Relaxed surfaces of Fe4PdRu3 (P-6m2)

Miller indices refer to the conventional cell with roughly a = 5.4 Å, c = 4.1 Å. A slab's termination, or an adsorbate's site, needn't be the most stable one. Unless it was free, the lattice is the bulk crystal's, which may come from another functional.

A (10-10) slab (16 Fe, 4 Pd and 12 Ru atoms, net moment 1.1 μB), relaxed in r2SCAN with the first 16 atoms held:
32
Lattice="4.1321 0 0 0 5.4417 0 0 0 31.5503" pbc="T T F"
Fe 0 0 11.915
Fe 0 2.721 11.892
Ru 2.066 1.336 12.619
Ru 2.066 4.106 12.619
Fe 0 1.243 14.139
Fe 0 4.198 14.139
Ru 2.066 0 14.976
Pd 2.066 2.721 14.958
Fe 0 0 16.574
Fe 0 2.721 16.597
Ru 2.066 1.385 17.301
Ru 2.066 4.057 17.301
Fe 0 1.478 18.821
Fe 0 3.964 18.821
Pd 2.066 0 19.64
Ru 2.066 2.721 19.658
Fe 0 2.721 7.234
Fe 0 0 7.311
Ru 2.066 1.409 7.941
Ru 2.066 4.033 7.941
Fe 0 1.483 9.472
Fe 0 3.959 9.472
Pd 2.066 0 10.272
Ru 2.066 2.721 10.274
Fe 0 2.721 21.199
Fe 0 0 21.301
Ru 2.066 1.37 21.999
Ru 2.066 4.071 21.999
Fe 0 1.262 23.48
Fe 0 4.179 23.48
Ru 2.066 0 24.22
Pd 2.066 2.721 24.347

A (0001) slab (24 Fe, 6 Pd and 18 Ru atoms), relaxed in r2SCAN with the first 16 atoms held:
48
Lattice="5.4417 0 0 0 9.3639 0 0 0 24.7502" pbc="T T F"
Ru 1.385 0.773 11.342
Ru 4.057 0.773 11.342
Pd 0 3.112 11.342
Ru 2.721 3.13 11.342
Ru 1.336 5.455 11.342
Ru 4.106 5.455 11.342
Ru 0 7.812 11.342
Pd 2.721 7.794 11.342
Fe 0 0.045 13.408
Fe 2.721 0.069 13.408
Fe 1.478 2.292 13.408
Fe 3.964 2.292 13.408
Fe 2.721 4.727 13.408
Fe 0 4.751 13.408
Fe 1.243 6.974 13.408
Fe 4.198 6.974 13.408
Pd 0 3.042 7.155
Pd 2.721 7.724 7.155
Ru 1.385 0.703 7.331
Ru 4.057 0.703 7.331
Ru 2.721 3.091 7.285
Ru 1.336 5.385 7.331
Ru 4.105 5.385 7.331
Ru 0 7.773 7.285
Fe 1.471 2.292 9.243
Fe 3.971 2.292 9.243
Fe 1.25 6.974 9.243
Fe 4.191 6.974 9.243
Fe 2.721 0.025 9.265
Fe 0 0.06 9.293
Fe 0 4.707 9.265
Fe 2.721 4.742 9.293
Ru 1.385 0.78 15.495
Ru 4.056 0.78 15.495
Pd 0 3.104 15.473
Ru 2.721 3.135 15.471
Ru 1.336 5.462 15.495
Ru 4.106 5.462 15.495
Ru 0 7.816 15.471
Pd 2.721 7.786 15.473
Fe 0 0.032 17.478
Fe 2.721 0.027 17.476
Fe 0 4.709 17.476
Fe 2.721 4.714 17.478
Fe 1.501 2.367 17.559
Fe 3.941 2.367 17.559
Fe 1.22 7.049 17.559
Fe 4.222 7.049 17.559

A (11-20) slab (16 Fe, 4 Pd and 12 Ru atoms), relaxed in r2SCAN:
32
Lattice="4.1321 0 0 0 9.3639 0 0 0 25.2542" pbc="T T F"
Ru 2.066 3.834 7.286
Fe 0 2.424 7.388
Pd 2.066 6.288 8.538
Ru 2.066 1.566 8.569
Fe 0 4.617 8.557
Fe 0 0.03 8.656
Fe 0 2.353 9.86
Ru 2.066 3.897 9.856
Ru 2.066 8.605 9.915
Fe 0 7.07 9.999
Ru 2.066 6.24 11.241
Pd 2.066 1.559 11.314
Fe 0 4.631 11.28
Fe 0 9.274 11.287
Fe 0 7.058 12.492
Ru 2.066 8.587 12.597
Ru 2.066 3.905 12.657
Fe 0 2.377 12.762
Pd 2.066 6.241 13.94
Ru 2.066 1.558 14.013
Fe 0 4.592 13.967
Fe 0 9.314 13.974
Fe 0 2.387 15.255
Ru 2.066 3.923 15.34
Fe 0 7.036 15.394
Ru 2.066 8.579 15.398
Fe 0 4.713 16.598
Pd 2.066 1.606 16.716
Ru 2.066 6.248 16.685
Fe 0 9.299 16.698
Fe 0 7.105 17.866
Ru 2.066 8.516 17.969

A (20-21) slab (48 Fe, 12 Pd and 36 Ru atoms), relaxed in r2SCAN with the first 32 atoms held:
96
Lattice="9.8948 0 0 -2.9927 10.4086 0 0 0 25.1069" pbc="T T F"
Fe 2.18 0.617 11.299
Fe 0.684 5.821 11.299
Fe 1.496 3.261 11.428
Fe 6.444 3.281 11.438
Fe 0 8.465 11.428
Fe 4.947 8.486 11.438
Fe 7.256 0.531 11.475
Fe 5.76 5.735 11.475
Pd 4.718 1.311 11.744
Ru -0.991 3.924 11.727
Pd 3.222 6.515 11.744
Ru -2.487 9.128 11.727
Ru -0.229 1.327 11.752
Ru 3.984 3.906 11.764
Ru -1.726 6.532 11.752
Ru 2.487 9.11 11.764
Fe 7.128 4.829 13.343
Fe 5.631 10.033 13.343
Fe 2.993 2.289 13.482
Fe 7.94 2.268 13.472
Fe 2.309 4.743 13.519
Fe 1.496 7.494 13.482
Fe 6.444 7.473 13.472
Fe 0.813 9.948 13.519
Pd 1.267 0.319 13.789
Ru 6.215 0.335 13.797
Ru 0.532 2.914 13.808
Ru 5.453 2.932 13.771
Pd -0.229 5.523 13.789
Ru 4.718 5.539 13.797
Ru -0.964 8.118 13.808
Ru 3.957 8.136 13.771
Fe 4.985 0.018 7.379
Fe 0.023 0.052 7.416
Fe 4.334 2.427 7.374
Fe 9.078 2.732 7.363
Fe 3.489 5.222 7.379
Fe -1.473 5.256 7.416
Fe 2.838 7.631 7.374
Fe 7.582 7.936 7.363
Pd 1.737 3.265 7.6
Pd 0.241 8.47 7.6
Ru 2.462 0.674 7.745
Ru 7.415 0.656 7.666
Ru 6.682 3.36 7.663
Ru 0.966 5.879 7.745
Ru 5.919 5.861 7.666
Ru 5.186 8.564 7.663
Fe 5.677 1.595 9.237
Fe 4.181 6.799 9.237
Fe 0.803 1.585 9.421
Fe 4.949 4.199 9.38
Fe 0.023 4.29 9.416
Fe -0.693 6.79 9.421
Fe 3.453 9.403 9.38
Fe -1.473 9.494 9.416
Ru 3.223 2.298 9.681
Pd 8.157 2.311 9.725
Ru 2.46 4.898 9.676
Ru 7.428 4.913 9.687
Ru 1.727 7.502 9.681
Pd 6.66 7.515 9.725
Ru 0.964 10.102 9.676
Ru 5.932 10.118 9.687
Fe 4.474 1.237 15.428
Fe 3.664 3.799 15.416
Fe 2.978 6.441 15.428
Fe 2.168 9.003 15.416
Fe 9.415 1.311 15.525
Fe 7.919 6.516 15.525
Fe 8.719 3.77 15.575
Fe 7.223 8.974 15.575
Ru 2.001 1.924 15.832
Pd 6.199 4.533 15.815
Ru 0.504 7.128 15.832
Pd 4.702 9.738 15.815
Ru 6.958 1.917 15.869
Ru 1.251 4.537 15.855
Ru 5.461 7.122 15.869
Ru -0.245 9.741 15.855
Fe 0.194 2.805 17.429
Fe 5.138 2.828 17.406
Fe -1.303 8.009 17.429
Fe 3.642 8.033 17.406
Fe 1.02 0.259 17.492
Fe 5.953 0.297 17.508
Fe -0.476 5.464 17.492
Fe 4.457 5.502 17.508
Ru 3.581 0.979 17.735
Ru 2.084 6.183 17.735
Ru 8.512 0.926 17.802
Ru 7.76 3.466 17.831
Ru 7.015 6.131 17.802
Ru 6.264 8.671 17.831
Pd 2.738 3.573 17.9
Pd 1.242 8.777 17.9
